Relaxed structures from a DFT study of these cases:
- an O vacancy with added 2 H near the interface of amorphous Al2O3 on bixbyite In2O3(001)
- an O vacancy near the interface of amorphous Al2O3 on bixbyite In2O3(001)

They can include metastable forms and reference structures, such as a clean host or a free molecule. Learned potentials proposed many of the starting structures, and made any amorphous part.

A periodic cell (Al44H2In48O137, charge +1, net moment 1 μB), relaxed in r2SCAN:
231
Lattice="10.1571 0 0 0 10.1571 0 0 0 26.5713" pbc="T T T"
O 6.492 4.027 0.117
O 1.975 4.53 0.26
O 3.88 9.48 0.333
In 2.682 7.771 0.905
In 0.085 4.982 1.025
In 0.213 9.829 1.021
In 7.885 2.7 1.081
In 7.588 7.758 1.097
In 5.294 0.585 1.217
In 2.707 2.789 1.215
In 5.335 5.427 1.22
O 9.32 1.241 2.066
O 1.194 6.431 2.124
O 6.306 9.105 2.101
O 4.207 4.04 2.254
O 4 6.794 2.301
O 9.062 8.657 2.44
O 1.716 9.165 2.384
O 3.672 1.338 2.539
O 8.766 4.132 2.456
O 6.782 6.343 2.497
O 6.513 1.754 2.604
O 1.399 3.618 2.694
In 7.827 0.128 3.271
In 2.664 5.245 3.269
In 9.976 2.654 3.639
In 0.476 7.771 3.599
In 5.497 7.779 3.608
In 4.93 2.66 3.747
In 2.656 0.137 3.951
In 7.808 5.229 3.992
O 1.331 1.673 4.812
O 6.454 3.697 4.808
O 9.128 6.8 4.79
O 3.992 8.71 4.753
O 6.761 9.232 4.813
O 8.737 1.245 4.855
O 1.775 6.35 4.852
O 3.668 4.116 4.971
O 6.334 6.476 5.209
O 1.231 9.092 5.195
O 4.093 1.328 5.277
O 9.202 4.009 5.259
In 0.24 5.53 6.107
In 7.76 7.861 6.107
In 0.137 0.466 6.209
In 7.752 2.65 6.196
In 2.651 2.653 6.172
In 5.232 4.959 6.151
In 2.652 7.777 6.197
In 5.206 9.948 6.199
H 7.943 5.425 6.936
O 6.314 1.357 7.187
O 1.371 4.051 7.212
O 4.02 6.311 7.244
O 9.175 9.046 7.205
O 8.538 6.075 7.362
O 6.705 4.159 7.544
O 3.624 9.15 7.548
O 1.718 1.277 7.574
O 9.102 1.701 7.629
O 1.194 6.825 7.615
O 6.407 8.724 7.6
H 4.067 3.423 7.704
In 7.725 0.155 8.422
In 2.531 5.368 8.514
In 0.483 2.683 8.769
In 5.548 2.676 8.781
In 4.86 7.785 8.766
In 9.983 7.88 8.838
In 2.683 0.17 9.113
In 7.705 5.21 9.223
O 6.767 1.282 9.947
O 3.99 1.755 9.92
O 9.088 3.653 9.872
O 6.4 6.821 9.86
O 1.358 8.784 9.926
O 1.686 4.127 9.98
O 3.607 6.413 9.987
O 8.718 9.245 9.966
O 9.187 6.447 10.236
O 6.305 4.032 10.323
O 4.1 9.167 10.319
O 1.241 1.372 10.359
In 7.772 2.69 11.311
In 0.118 4.888 11.321
In 5.219 5.61 11.328
In 7.709 7.818 11.31
In 5.175 0.542 11.359
In 2.66 2.677 11.378
In 2.696 7.859 11.359
In 0.123 10.026 11.364
O 4.107 4.039 12.179
O 1.21 6.446 12.331
O 6.268 9.139 12.256
O 9.162 1.381 12.406
O 8.727 4.137 12.631
O 6.8 6.366 12.604
O 6.401 1.818 12.652
O 4.019 6.877 12.712
O 9.09 8.769 12.658
O 1.675 9.207 12.694
O 3.61 1.304 12.849
O 1.325 3.657 12.751
In 2.698 5.275 13.397
In 7.654 0.134 13.469
In 0.394 7.736 13.836
In 4.906 2.741 13.89
In 9.976 2.737 13.95
In 5.502 7.75 13.971
In 7.857 5.317 14.169
In 2.554 0.075 14.323
O 3.783 4.244 14.815
O 8.901 6.991 14.887
O 6.969 8.96 14.911
O 4.147 9.038 15.023
O 1.053 1.424 15.097
O 6.706 3.571 15.096
O 8.672 1.133 15.217
O 5.798 1.232 15.207
O 2.112 6.304 15.241
O 9.332 4.184 15.341
O 6.084 6.135 15.256
O 1.097 8.917 15.462
Al 7.24 2.003 15.803
Al 8.001 8.083 15.976
Al 4.774 0.135 16.108
Al 10.13 0.184 16.117
O 3.339 1.172 16.264
Al 6.033 4.742 16.281
Al 3.049 4.933 16.293
O 1.589 3.881 16.423
Al 1.912 2.102 16.743
Al 0.045 4.785 16.738
Al 1.676 7.317 16.679
O 9.131 9.072 16.947
O 4.625 4.092 17.118
O 0.114 6.517 17.209
O 7.473 4.873 17.399
O 7.057 7.594 17.367
O 0.628 1.088 17.546
O 7.297 2.063 17.562
O 2.862 6.136 17.634
O 5.579 9.894 17.594
O 1.466 8.516 18.031
O 9.767 3.941 18.33
Al 8.005 3.465 18.429
Al 7.592 6.316 18.415
Al 9.871 8.135 18.378
O 2.452 2.784 18.472
Al 4.173 3.204 18.565
Al 5.858 8.296 18.587
Al 6.515 0.811 18.723
O 4.145 8.005 18.987
Al 0.759 0.706 19.284
O 5.015 1.816 19.378
Al 1.098 3.588 19.369
Al 3.392 6.24 19.392
O 6.203 6.592 19.405
Al 2.599 8.721 19.363
O 8.903 6.95 19.458
O 6.823 9.405 19.607
O 9.748 9.533 19.624
O 6.93 3.914 19.724
O 4.288 4.573 19.654
O 2.462 0.275 19.768
O 7.724 1.45 20.032
O 0.306 2.192 20.18
O 1.888 4.855 20.296
O 2.108 7.313 20.29
Al 5.944 5.313 20.602
Al 8.239 9.835 20.664
Al 3.939 1.019 20.769
Al 6.494 2.567 20.913
O 4.295 6.268 21.215
Al 8.571 6.783 21.26
Al 3.685 4.25 21.421
O 3.108 2.481 21.513
Al 9.273 2.271 21.57
Al 1.663 6.168 21.636
O 5.545 1.222 21.727
O 7.31 5.679 21.74
O 5.448 3.944 21.787
O 7.904 8.371 21.798
O 3.746 9.497 21.767
O 9.17 0.541 22.02
O 10.056 6.116 22.005
O 7.766 2.952 22.101
Al 3.996 7.724 22.19
O 0.161 3.388 22.518
O 2.519 4.679 22.732
Al 1.843 2.857 22.82
O 1.499 0.975 22.938
O 2.402 7.356 22.852
Al 6.939 4.237 23.074
Al 2.941 10.156 23.193
Al 6.947 8.294 23.333
Al 0.014 0.076 23.389
Al 9.956 4.954 23.4
Al 5.738 1.187 23.47
O 5.223 7.742 23.488
O 0.116 8.569 23.938
O 6.906 10.021 23.971
O 4.116 0.923 24.118
O 6.173 2.729 24.158
O 8.433 4.666 24.166
O 6.121 5.387 24.163
O 7.952 7.37 24.424
Al 1.758 7.709 24.521
O 1.688 3.14 24.606
O 0.852 5.875 24.566
O 2.496 9.357 24.65
O 9.506 1.052 24.776
Al 4.839 6.375 24.873
Al 2.343 4.868 25.126
Al 7.492 5.792 25.245
O 4.126 4.602 25.338
Al 7.935 0.353 25.355
O 3.141 6.821 25.429
Al 9.455 7.765 25.37
Al 0.483 2.248 25.557
Al 5.282 3.279 25.562
Al 3.236 0.478 25.734
O 6.029 6.746 26.276
O 0.878 8.071 26.312
O 8.617 9.145 26.285
O 4.233 2.018 26.427
O 1.605 1.172 26.523
O 6.959 1.172 26.506
O 9.609 3.229 26.54
O 8.795 6.337 26.527

A periodic cell (Al44H2In48O137, charge +2), relaxed in r2SCAN:
231
Lattice="10.1571 0 0 0 10.1571 0 0 0 26.5713" pbc="T T T"
O 1.578 1.081 0
O 6.537 3.982 0.166
O 1.968 4.538 0.221
O 3.865 9.417 0.331
In 2.655 7.71 0.877
In 0.077 4.965 0.962
In 0.198 9.781 1.038
In 7.883 2.655 1.116
In 7.567 7.708 1.106
In 5.275 0.529 1.219
In 2.704 2.796 1.181
In 5.272 5.374 1.162
O 9.301 1.194 2.093
O 1.164 6.386 2.129
O 6.294 9.065 2.122
O 4.186 4.018 2.297
O 3.972 6.762 2.298
O 1.702 9.102 2.392
O 3.657 1.304 2.534
O 8.779 4.119 2.46
O 6.739 6.29 2.505
O 9.042 8.611 2.454
O 6.497 1.692 2.624
O 1.421 3.578 2.707
In 7.812 0.077 3.297
In 2.633 5.232 3.28
In 9.957 2.647 3.615
In 0.456 7.72 3.6
In 5.486 7.735 3.602
In 4.918 2.616 3.727
In 2.643 0.1 3.917
In 7.816 5.213 3.988
O 1.291 1.624 4.767
O 6.475 3.642 4.772
O 9.104 6.774 4.796
O 3.993 8.697 4.765
O 8.712 1.24 4.859
O 1.746 6.331 4.887
O 6.77 9.164 4.851
O 3.664 4.095 5.033
O 6.294 6.443 5.244
O 1.201 9.088 5.178
O 4.06 1.33 5.288
O 9.214 3.999 5.265
In 2.548 2.639 6.093
In 5.301 4.798 6.144
In 0.105 0.464 6.192
In 7.78 2.656 6.205
In 0.166 5.552 6.2
In 2.586 7.836 6.198
In 7.782 7.777 6.185
In 5.22 9.967 6.19
H 4.994 7.032 6.436
O 4.345 6.585 7.023
O 6.298 1.378 7.195
O 1.341 4.025 7.213
O 9.188 9.09 7.187
O 1.707 1.288 7.547
O 8.751 6.328 7.544
O 9.1 1.709 7.637
O 6.707 4.097 7.559
O 6.408 8.75 7.609
O 3.63 9.183 7.553
O 1.391 6.78 7.652
H 4.026 3.97 7.937
In 7.752 0.15 8.422
In 2.601 5.236 8.536
In 0.473 2.678 8.78
In 5.626 2.686 8.843
In 9.951 7.772 8.782
In 4.901 7.905 8.855
In 2.661 0.181 9.097
In 7.766 5.263 9.102
O 4.002 1.799 9.859
O 9.1 3.671 9.853
O 3.65 6.438 9.879
O 6.425 6.847 9.854
O 1.333 8.759 9.87
O 8.73 9.209 9.941
O 6.803 1.274 9.96
O 1.669 4.115 10.014
O 1.259 1.362 10.344
O 6.383 4.084 10.307
O 9.192 6.436 10.33
O 4.067 9.219 10.346
In 7.808 2.725 11.311
In 0.115 4.894 11.348
In 5.265 5.626 11.308
In 7.741 7.806 11.325
In 2.665 7.851 11.321
In 0.118 10.004 11.329
In 5.185 0.57 11.37
In 2.664 2.688 11.379
O 4.122 4.065 12.148
O 6.286 9.158 12.228
O 1.236 6.456 12.328
O 9.187 1.391 12.378
O 6.414 1.854 12.625
O 6.809 6.377 12.623
O 8.747 4.139 12.665
O 4.034 6.896 12.65
O 9.108 8.779 12.663
O 1.688 9.224 12.66
O 3.624 1.338 12.829
O 1.349 3.671 12.767
In 7.674 0.158 13.448
In 2.723 5.3 13.397
In 0.421 7.75 13.842
In 4.932 2.787 13.869
In 9.987 2.757 13.967
In 5.503 7.767 13.954
In 7.879 5.336 14.199
In 2.544 0.109 14.303
O 3.849 4.311 14.814
O 8.928 7.008 14.899
O 6.978 8.979 14.876
O 4.157 9.094 14.989
O 1.069 1.464 15.108
O 6.723 3.605 15.082
O 8.684 1.16 15.194
O 5.814 1.28 15.165
O 2.118 6.343 15.227
O 6.094 6.168 15.268
O 9.363 4.202 15.38
O 1.109 8.964 15.438
Al 7.258 2.036 15.794
Al 8.004 8.112 15.951
Al 4.776 0.205 16.067
Al 10.144 0.214 16.118
O 3.345 1.225 16.278
Al 6.025 4.754 16.274
Al 3.098 4.981 16.3
O 1.639 3.934 16.448
Al 1.729 7.355 16.683
Al 1.916 2.147 16.779
Al 0.081 4.808 16.78
O 9.131 9.095 16.924
O 4.634 4.102 17.148
O 0.183 6.541 17.247
O 7.048 7.637 17.343
O 7.481 4.893 17.382
O 5.646 9.99 17.516
O 0.616 1.129 17.556
O 7.328 2.112 17.55
O 3.035 6.256 17.587
O 1.447 8.586 17.988
Al 9.851 8.144 18.346
Al 8.027 3.505 18.44
O 9.797 3.989 18.391
Al 7.477 6.327 18.395
O 2.424 2.832 18.527
Al 5.874 8.433 18.477
Al 4.151 3.239 18.607
Al 6.528 0.877 18.707
O 4.187 8.223 18.939
O 5.958 6.515 19.237
Al 0.731 0.726 19.297
Al 3.79 6.424 19.304
Al 2.584 8.774 19.301
O 5.002 1.833 19.379
O 8.785 6.977 19.428
Al 1.1 3.6 19.494
O 6.832 9.435 19.565
O 9.736 9.528 19.627
O 6.905 3.94 19.708
O 4.204 4.597 19.712
O 2.429 0.296 19.783
O 7.703 1.473 20.02
O 2.188 7.263 20.107
O 0.275 2.191 20.223
Al 5.901 5.298 20.606
O 1.825 4.728 20.655
Al 8.218 9.879 20.657
Al 3.936 1.02 20.775
Al 6.502 2.579 20.916
O 4.379 6.358 21.198
Al 8.502 6.835 21.237
Al 1.548 6.329 21.442
O 3.095 2.439 21.539
Al 3.627 4.232 21.51
O 5.555 1.221 21.731
Al 9.323 2.298 21.659
O 7.254 5.732 21.7
O 5.444 3.939 21.786
O 7.853 8.416 21.79
O 3.736 9.489 21.772
O 9.147 0.556 22.039
O 9.998 6.178 21.954
O 7.791 2.998 22.087
Al 4.001 7.732 22.216
O 0.23 3.398 22.606
O 2.357 7.301 22.748
Al 1.915 2.807 22.942
O 1.474 0.942 22.959
Al 6.905 4.236 23.074
O 2.833 4.462 23.11
Al 2.925 10.145 23.19
Al 6.919 8.313 23.338
Al 10.148 0.048 23.396
Al 9.946 4.987 23.367
Al 5.71 1.185 23.477
O 5.203 7.756 23.531
O 0.107 8.536 23.927
O 6.877 10.024 23.988
O 4.088 0.91 24.128
O 8.415 4.697 24.126
O 6.158 2.726 24.166
O 6.09 5.381 24.164
O 7.935 7.384 24.415
O 0.875 5.839 24.511
Al 1.742 7.634 24.465
O 2.503 9.284 24.619
O 1.717 3 24.723
O 9.481 1.004 24.795
Al 4.85 6.389 24.9
Al 2.426 4.778 25.036
Al 7.486 5.802 25.222
Al 7.907 0.326 25.375
O 3.139 6.778 25.357
Al 9.441 7.763 25.37
Al 0.461 2.168 25.604
Al 5.325 3.225 25.628
O 4.217 4.612 25.614
Al 3.209 0.417 25.737
O 6.052 6.746 26.288
O 0.866 8.031 26.307
O 8.598 9.12 26.308
O 4.226 1.963 26.447
O 6.929 1.151 26.519
O 8.792 6.319 26.506
O 9.595 3.173 26.566

A periodic cell (Al44H2In48O137, charge +2), relaxed in r2SCAN:
231
Lattice="10.1571 0 0 0 10.1571 0 0 0 26.5713" pbc="T T T"
O 6.55 3.997 0.145
O 1.971 4.551 0.217
O 3.866 9.42 0.33
In 2.653 7.715 0.877
In 0.078 4.965 0.963
In 0.201 9.78 1.033
In 7.882 2.663 1.112
In 5.268 5.379 1.145
In 7.569 7.71 1.098
In 5.271 0.538 1.224
In 2.707 2.796 1.164
O 9.304 1.197 2.079
O 1.153 6.396 2.125
O 6.295 9.07 2.114
O 4.188 4.014 2.266
O 3.969 6.762 2.288
O 1.701 9.109 2.393
O 3.655 1.308 2.535
O 8.772 4.116 2.468
O 6.736 6.294 2.484
O 9.044 8.61 2.451
O 6.501 1.706 2.628
O 1.406 3.578 2.669
In 7.815 0.078 3.275
In 2.623 5.226 3.25
In 9.972 2.644 3.606
In 0.46 7.731 3.61
In 5.486 7.741 3.595
In 4.911 2.631 3.727
In 2.647 0.098 3.925
In 7.797 5.221 3.979
O 3.997 8.695 4.747
O 8.742 1.223 4.834
O 1.307 1.639 4.779
O 6.422 3.678 4.809
O 9.096 6.787 4.806
O 6.766 9.199 4.845
O 1.74 6.32 4.868
O 3.625 4.092 4.96
O 6.315 6.462 5.203
O 1.232 9.075 5.196
O 4.074 1.321 5.29
O 9.203 4.006 5.267
In 2.588 2.642 6.109
In 7.775 2.613 6.126
In 5.176 4.961 6.091
In 0.136 0.458 6.196
In 0.167 5.568 6.184
In 2.656 7.763 6.182
In 7.75 7.808 6.173
In 5.211 9.954 6.19
H 7.566 5.038 7.007
O 6.316 1.435 7.191
O 1.399 4.061 7.215
O 4.047 6.319 7.238
O 9.157 9.115 7.184
O 6.927 4.378 7.371
O 8.679 6.308 7.541
O 3.623 9.156 7.537
O 1.72 1.292 7.557
O 9.108 1.739 7.615
O 1.266 6.85 7.622
O 6.393 8.773 7.616
H 4.316 3.574 7.713
In 7.743 0.18 8.415
In 2.549 5.388 8.515
In 5.515 2.634 8.832
In 0.492 2.704 8.763
In 4.862 7.81 8.77
In 9.914 7.82 8.779
In 2.646 0.148 9.101
In 7.795 5.315 9.247
O 6.763 1.284 9.944
O 3.955 1.741 9.921
O 9.11 3.689 9.87
O 6.408 6.859 9.87
O 1.315 8.763 9.889
O 8.702 9.234 9.947
O 1.699 4.143 9.979
O 3.622 6.43 9.979
O 6.334 4.069 10.204
O 1.227 1.377 10.339
O 4.078 9.179 10.313
O 9.215 6.48 10.364
In 7.785 2.717 11.291
In 5.235 5.629 11.312
In 7.713 7.841 11.342
In 2.675 7.867 11.345
In 0.108 10.018 11.335
In 5.152 0.542 11.376
In 2.648 2.686 11.381
In 0.139 4.898 11.356
O 4.122 4.056 12.154
O 1.234 6.461 12.348
O 6.263 9.162 12.257
O 9.163 1.399 12.378
O 6.394 1.856 12.609
O 8.73 4.142 12.643
O 6.802 6.365 12.606
O 4.029 6.901 12.694
O 9.093 8.798 12.669
O 1.677 9.235 12.667
O 3.608 1.335 12.846
O 1.342 3.673 12.763
In 2.721 5.304 13.41
In 7.652 0.172 13.462
In 0.407 7.761 13.841
In 4.921 2.782 13.87
In 9.973 2.756 13.961
In 5.49 7.766 13.979
In 7.872 5.335 14.188
In 2.536 0.112 14.315
O 3.839 4.302 14.82
O 8.92 7.007 14.895
O 6.973 8.977 14.884
O 4.145 9.094 15.008
O 1.059 1.471 15.11
O 6.718 3.602 15.082
O 8.677 1.164 15.197
O 5.814 1.272 15.159
O 2.122 6.342 15.239
O 6.094 6.162 15.266
O 9.361 4.208 15.367
O 1.099 8.969 15.438
Al 7.251 2.036 15.798
Al 8.002 8.11 15.954
Al 4.77 0.209 16.073
Al 10.137 0.217 16.121
O 3.343 1.234 16.279
Al 6.026 4.751 16.276
Al 3.094 4.98 16.307
O 1.631 3.937 16.449
Al 1.726 7.351 16.689
Al 1.91 2.152 16.78
Al 0.073 4.81 16.776
O 9.126 9.097 16.927
O 4.634 4.104 17.15
O 0.175 6.542 17.244
O 7.045 7.634 17.343
O 7.483 4.892 17.382
O 5.642 9.99 17.519
O 0.612 1.131 17.557
O 7.321 2.113 17.552
O 3.029 6.251 17.597
O 1.445 8.586 17.988
Al 9.848 8.147 18.349
Al 8.025 3.503 18.443
O 9.794 3.988 18.388
Al 7.478 6.325 18.396
O 2.421 2.835 18.527
Al 5.872 8.43 18.481
Al 4.149 3.24 18.608
Al 6.524 0.876 18.71
O 4.184 8.222 18.94
O 5.96 6.518 19.239
Al 0.728 0.729 19.298
Al 3.783 6.424 19.309
Al 2.582 8.776 19.302
O 4.998 1.833 19.378
O 8.785 6.979 19.428
Al 1.098 3.604 19.492
O 6.83 9.435 19.566
O 9.735 9.531 19.628
O 6.902 3.942 19.707
O 4.203 4.598 19.712
O 2.427 0.299 19.781
O 7.701 1.475 20.016
O 2.184 7.266 20.109
O 0.273 2.195 20.222
Al 5.9 5.3 20.606
O 1.823 4.732 20.651
Al 8.217 9.881 20.657
Al 3.935 1.023 20.774
Al 6.501 2.581 20.916
O 4.376 6.36 21.197
Al 8.501 6.837 21.238
Al 1.546 6.33 21.443
O 3.094 2.441 21.54
Al 3.627 4.234 21.509
O 5.556 1.221 21.729
Al 9.325 2.301 21.661
O 7.253 5.734 21.698
O 5.443 3.94 21.785
O 7.853 8.418 21.79
O 3.733 9.492 21.768
O 9.146 0.56 22.038
O 9.996 6.179 21.953
O 7.793 3.001 22.082
Al 3.999 7.735 22.214
O 0.23 3.402 22.605
O 2.356 7.306 22.746
Al 1.915 2.812 22.943
O 1.471 0.946 22.959
Al 6.906 4.238 23.071
O 2.83 4.468 23.107
Al 2.922 10.148 23.186
Al 6.921 8.313 23.339
Al 10.146 0.051 23.397
Al 9.944 4.99 23.367
Al 5.71 1.184 23.474
O 5.203 7.759 23.525
O 0.106 8.539 23.924
O 6.878 10.024 23.989
O 4.088 0.912 24.123
O 8.414 4.695 24.124
O 6.161 2.725 24.161
O 6.088 5.383 24.158
O 7.936 7.378 24.411
O 0.871 5.847 24.508
Al 1.741 7.638 24.462
O 2.506 9.286 24.615
O 1.717 3.007 24.722
O 9.479 1.008 24.795
Al 4.851 6.394 24.891
Al 2.428 4.788 25.034
Al 7.483 5.795 25.225
O 3.139 6.777 25.347
Al 7.906 0.328 25.376
Al 9.441 7.759 25.365
Al 0.461 2.172 25.601
Al 5.33 3.229 25.621
O 4.219 4.614 25.609
Al 3.212 0.417 25.732
O 6.05 6.753 26.278
O 0.868 8.034 26.302
O 8.599 9.12 26.303
O 4.233 1.963 26.439
O 6.93 1.154 26.522
O 8.792 6.318 26.503
O 1.581 1.084 26.562
O 9.596 3.179 26.563

A periodic cell (Al44H2In48O137, charge +2), relaxed in r2SCAN:
231
Lattice="10.1571 0 0 0 10.1571 0 0 0 26.5713" pbc="T T T"
O 6.569 4.009 0.115
O 1.975 4.558 0.213
O 3.868 9.417 0.32
In 2.655 7.714 0.86
In 0.075 4.952 0.962
In 0.203 9.774 1.018
In 7.883 2.665 1.1
In 2.714 2.791 1.142
In 5.276 5.375 1.134
In 7.568 7.698 1.098
In 5.272 0.535 1.215
O 9.305 1.19 2.061
O 1.144 6.394 2.113
O 6.291 9.063 2.1
O 4.204 4.002 2.241
O 3.965 6.755 2.268
O 9.042 8.605 2.443
O 1.7 9.105 2.383
O 3.66 1.307 2.519
O 8.756 4.106 2.468
O 6.731 6.285 2.496
O 6.507 1.713 2.626
O 1.393 3.57 2.631
In 2.616 5.218 3.201
In 7.815 0.075 3.251
In 9.982 2.625 3.59
In 0.457 7.73 3.595
In 5.471 7.729 3.585
In 4.917 2.628 3.72
In 2.649 0.099 3.909
In 7.776 5.191 4.001
O 3.99 8.696 4.738
O 8.763 1.183 4.821
O 1.314 1.628 4.777
O 1.77 6.337 4.839
O 9.097 6.766 4.796
O 6.751 9.193 4.807
O 6.408 3.671 4.884
O 3.56 4.074 4.88
O 9.24 3.98 5.234
O 6.281 6.431 5.227
O 1.222 9.068 5.187
O 4.078 1.314 5.265
In 2.605 2.616 6.112
In 7.814 2.565 6.121
In 5.04 4.95 6.066
In 0.244 5.527 6.103
In 7.738 7.843 6.11
In 0.147 0.437 6.205
In 2.64 7.789 6.188
In 5.208 9.949 6.183
H 8.068 5.508 7.116
O 6.339 1.371 7.155
O 1.42 4.049 7.212
O 3.988 6.368 7.229
O 9.162 9.06 7.192
O 8.623 6.261 7.439
O 3.624 9.169 7.54
O 1.733 1.278 7.564
O 9.147 1.678 7.622
O 7.368 4.141 7.574
H 6.39 4.197 7.591
O 1.208 6.826 7.618
O 6.4 8.74 7.596
In 7.72 0.18 8.418
In 2.55 5.39 8.529
In 0.501 2.689 8.77
In 5.413 2.666 8.777
In 4.873 7.807 8.767
In 9.971 7.886 8.813
In 2.67 0.159 9.112
In 7.829 5.274 9.37
O 6.722 1.309 9.92
O 3.937 1.742 9.941
O 9.159 3.664 9.935
O 6.438 6.852 9.862
O 1.353 8.782 9.915
O 1.714 4.139 9.987
O 3.636 6.44 9.987
O 8.715 9.258 9.956
O 6.338 4.065 10.275
O 9.267 6.496 10.318
O 4.106 9.178 10.314
O 1.232 1.379 10.355
In 7.776 2.7 11.297
In 5.242 5.625 11.325
In 7.719 7.858 11.34
In 5.171 0.553 11.369
In 2.651 2.686 11.402
In 0.169 4.889 11.377
In 2.707 7.876 11.364
In 0.125 10.034 11.364
O 4.12 4.058 12.176
O 6.274 9.166 12.261
O 9.165 1.4 12.397
O 1.25 6.464 12.351
O 6.402 1.845 12.628
O 6.823 6.377 12.601
O 8.739 4.149 12.651
O 4.046 6.899 12.708
O 9.107 8.793 12.671
O 1.692 9.233 12.682
O 1.353 3.673 12.789
O 3.617 1.333 12.858
In 2.733 5.306 13.425
In 7.659 0.172 13.474
In 4.926 2.781 13.879
In 0.42 7.757 13.852
In 9.973 2.759 13.974
In 5.504 7.772 13.986
In 7.881 5.338 14.191
In 2.545 0.116 14.328
O 3.858 4.312 14.836
O 8.93 7.009 14.902
O 6.983 8.978 14.893
O 4.153 9.091 15.019
O 1.063 1.472 15.119
O 6.725 3.6 15.084
O 8.682 1.163 15.209
O 5.817 1.274 15.172
O 2.12 6.345 15.243
O 6.108 6.163 15.265
O 9.364 4.21 15.379
O 1.106 8.97 15.448
Al 7.256 2.037 15.805
Al 8.011 8.108 15.962
Al 4.775 0.209 16.083
Al 10.142 0.217 16.129
O 3.346 1.233 16.287
Al 6.029 4.75 16.275
Al 3.101 4.98 16.318
O 1.638 3.938 16.456
Al 1.732 7.356 16.695
Al 1.913 2.152 16.787
Al 0.08 4.813 16.784
O 9.131 9.096 16.935
O 4.642 4.105 17.16
O 0.183 6.544 17.253
O 7.046 7.633 17.347
O 7.486 4.892 17.383
O 5.648 9.99 17.526
O 0.615 1.131 17.565
O 7.328 2.112 17.558
O 3.037 6.257 17.599
O 1.449 8.589 17.995
Al 8.029 3.505 18.444
O 9.798 3.989 18.393
Al 7.477 6.324 18.399
Al 9.853 8.143 18.355
O 2.426 2.833 18.531
Al 5.876 8.431 18.484
Al 4.154 3.237 18.613
Al 6.532 0.875 18.714
O 4.189 8.225 18.946
O 5.957 6.513 19.238
Al 0.732 0.725 19.303
Al 3.793 6.425 19.311
Al 2.587 8.774 19.309
O 5.004 1.831 19.381
O 8.785 6.976 19.43
Al 1.101 3.599 19.496
O 6.836 9.432 19.57
O 9.74 9.526 19.636
O 6.904 3.94 19.707
O 4.205 4.596 19.716
O 2.431 0.298 19.785
O 7.707 1.471 20.02
O 2.189 7.261 20.109
O 0.277 2.191 20.225
Al 5.902 5.296 20.607
O 1.826 4.727 20.654
Al 8.22 9.877 20.662
Al 3.94 1.02 20.774
Al 6.504 2.577 20.915
O 4.381 6.357 21.199
Al 8.502 6.833 21.239
Al 1.548 6.325 21.442
O 3.099 2.437 21.542
Al 3.629 4.231 21.51
O 5.561 1.214 21.727
Al 9.327 2.297 21.661
O 7.255 5.73 21.698
O 5.446 3.935 21.785
O 7.856 8.413 21.793
O 3.736 9.487 21.765
O 9.146 0.557 22.041
O 9.998 6.174 21.951
O 7.796 2.999 22.079
Al 4.001 7.732 22.214
O 0.233 3.398 22.607
O 2.356 7.303 22.742
Al 1.917 2.809 22.942
O 1.471 0.943 22.958
Al 6.91 4.234 23.067
O 2.832 4.467 23.107
Al 2.921 10.143 23.179
Al 6.924 8.303 23.341
Al 10.147 0.045 23.396
Al 9.943 4.986 23.365
Al 5.713 1.175 23.472
O 5.205 7.755 23.526
O 0.103 8.533 23.919
O 6.879 10.015 23.989
O 4.088 0.905 24.115
O 8.415 4.686 24.123
O 6.166 2.717 24.153
O 6.088 5.375 24.155
O 7.936 7.362 24.41
O 0.869 5.846 24.505
Al 1.738 7.634 24.455
O 2.504 9.281 24.608
O 1.721 3.006 24.722
O 9.481 1.001 24.795
Al 4.854 6.391 24.885
Al 2.429 4.791 25.031
Al 7.481 5.776 25.232
O 3.139 6.774 25.338
Al 7.908 0.32 25.375
Al 9.44 7.746 25.361
Al 0.463 2.167 25.594
Al 5.335 3.232 25.607
O 4.221 4.612 25.606
Al 3.216 0.412 25.722
O 6.05 6.752 26.274
O 0.868 8.03 26.294
O 8.598 9.109 26.299
O 4.243 1.961 26.425
O 6.934 1.15 26.521
O 8.792 6.309 26.505
O 1.587 1.079 26.552
O 9.599 3.174 26.554
